Relaxed point defects in BaBi2O6 (P-31m)

Each is one defect in a periodic cell, named by the atoms that it adds and removes. Nearby atoms may have rearranged, and its site needn't be the most stable one. Unless it was free, the lattice is the bulk crystal's, which may come from another functional.

One interstitial La atom (Ba6Bi12LaO36, charge +3), loosely relaxed in r2SCAN:
55
Lattice="8.4089 4.8549 0 0 9.7098 0 0 0 11.5613" pbc="T T T"
La 2.799 1.616 0.021
Ba 7.971 4.611 0.028
Ba 2.808 5.351 0.02
Ba 6.036 9.459 0.027
O 5.022 4.796 1.59
O 7.357 6.798 1.594
O 4.457 7.838 1.595
O 1.63 6.86 1.717
O 7.93 9.722 1.719
O 7.26 12.544 1.712
O 1.844 2.964 1.801
O 2.118 9.824 1.797
O 4.444 11.493 1.801
Bi 5.603 6.475 2.789
Bi 0.013 3.231 2.922
Bi 2.806 8.102 2.919
Bi 5.601 12.939 2.92
Bi 8.407 11.33 3.014
Bi 2.801 1.618 3.255
O 6.293 4.889 4
O 3.887 6.667 4
O 6.639 7.857 4.004
O 0.988 1.848 4.214
O 3.912 3.073 4.211
O 0.633 4.824 4.178
O 1.116 7.846 4.176
O 3.512 9.641 4.209
O 6.665 11.607 4.181
Ba 8.235 4.76 5.811
Ba 2.809 5.055 5.808
Ba 5.774 9.608 5.811
O 1.692 3.076 7.392
O 4.984 4.824 7.435
O 7.344 6.761 7.433
O 4.49 7.84 7.431
O 2.103 9.639 7.391
O 4.618 11.564 7.397
O 1.716 6.667 7.622
O 7.715 9.746 7.621
O 7.388 12.728 7.622
Bi 2.8 1.621 8.348
Bi 5.603 6.475 8.605
Bi 0.012 3.23 8.691
Bi 2.807 8.105 8.692
Bi 5.599 12.941 8.694
Bi 8.404 11.332 8.832
O 1.159 1.775 9.806
O 3.76 2.963 9.807
O 3.484 9.83 9.806
O 6.068 4.868 9.908
O 3.98 6.872 9.908
O 6.767 7.68 9.905
O 0.603 4.794 10.018
O 1.159 7.828 10.022
O 6.649 11.644 10.022

One interstitial La atom (Ba6Bi12LaO36, charge +1), loosely relaxed in r2SCAN:
55
Lattice="8.4089 4.8549 0 0 9.7098 0 0 0 11.5613" pbc="T T T"
Ba 2.792 5.34 0.063
Ba 6.052 9.504 0.077
Ba 7.985 14.288 0.069
La 2.79 1.611 0.477
O 1.685 3.241 1.512
O 5.055 4.787 1.502
O 7.369 6.805 1.519
O 4.445 7.811 1.508
O 1.962 9.531 1.512
O 4.764 11.501 1.492
O 1.709 6.64 1.945
O 7.727 9.753 1.946
O 7.406 12.687 1.926
Bi 5.612 6.47 2.697
Bi 0.142 3.172 2.872
Bi 2.797 8.217 2.864
Bi 5.502 12.857 2.858
Bi 0.006 6.467 3.17
O 3.751 3.2 4.038
O 6.085 4.853 3.981
O 3.981 6.859 3.988
O 6.773 7.683 3.987
O 3.714 9.709 4.041
O 0.962 1.629 4.055
O 0.622 4.746 4.299
O 1.192 7.857 4.295
O 6.615 11.652 4.293
Bi 2.815 11.32 5.028
Ba 7.978 4.712 5.693
Ba 2.896 5.3 5.69
Ba 5.96 9.406 5.694
O 1.755 3.057 7.434
O 5.016 4.817 7.373
O 7.349 6.793 7.38
O 4.468 7.838 7.372
O 2.1 9.72 7.422
O 4.556 11.54 7.424
O 1.702 6.719 7.571
O 7.759 9.741 7.579
O 7.355 12.696 7.575
Bi 2.802 1.631 8.573
Bi 5.603 6.485 8.554
Bi 0.032 3.235 8.689
Bi 2.801 8.13 8.678
Bi 5.585 12.933 8.684
Bi 8.408 11.336 8.793
O 6.156 4.888 9.815
O 3.937 6.788 9.808
O 6.706 7.77 9.814
O 1.123 1.811 9.882
O 3.807 2.985 9.88
O 3.477 9.789 9.873
O 0.596 4.824 9.997
O 1.145 7.82 9.989
O 6.68 11.657 9.998

One interstitial La atom (Ba6Bi12LaO36, charge +2, atomic moments summing to 0.9 μB), loosely relaxed in r2SCAN:
55
Lattice="8.4089 4.8549 0 0 9.7098 0 0 0 11.5613" pbc="T T T"
Ba 2.789 5.341 0.049
Ba 6.053 9.505 0.064
Ba 7.988 14.287 0.057
La 2.793 1.612 0.469
O 5.027 4.782 1.535
O 7.386 6.788 1.548
O 4.454 7.84 1.538
O 4.739 11.494 1.548
O 1.708 3.219 1.569
O 1.97 9.563 1.568
O 1.713 6.643 1.944
O 7.727 9.753 1.942
O 7.405 12.703 1.936
Bi 5.612 6.472 2.71
Bi 0.138 3.19 2.887
Bi 2.786 8.21 2.879
Bi 5.514 12.853 2.878
Bi 0.005 6.47 3.164
O 6.025 4.851 4.014
O 3.998 6.905 4.012
O 6.8 7.649 4.012
O 3.743 3.184 4.136
O 3.706 9.723 4.131
O 0.969 1.636 4.151
O 0.622 4.751 4.303
O 1.191 7.857 4.298
O 6.617 11.652 4.299
Bi 2.809 11.317 5.087
Ba 7.946 4.691 5.705
Ba 2.896 5.334 5.701
Ba 5.989 9.392 5.708
O 2.139 9.747 7.336
O 4.514 11.555 7.346
O 1.76 3.008 7.351
O 5.026 4.821 7.354
O 7.338 6.795 7.361
O 4.471 7.823 7.355
O 1.686 6.741 7.539
O 7.344 12.667 7.545
O 7.791 9.742 7.552
Bi 2.798 1.629 8.556
Bi 5.59 3.227 8.649
Bi 5.605 6.481 8.561
Bi 2.802 8.124 8.641
Bi 0.03 3.229 8.653
Bi 0.002 6.482 8.781
O 3.821 2.971 9.845
O 6.154 4.874 9.809
O 3.931 6.798 9.799
O 6.72 7.768 9.806
O 3.46 9.781 9.839
O 1.128 1.825 9.852
O 0.622 4.815 9.96
O 1.14 7.846 9.957
O 6.662 11.635 9.963
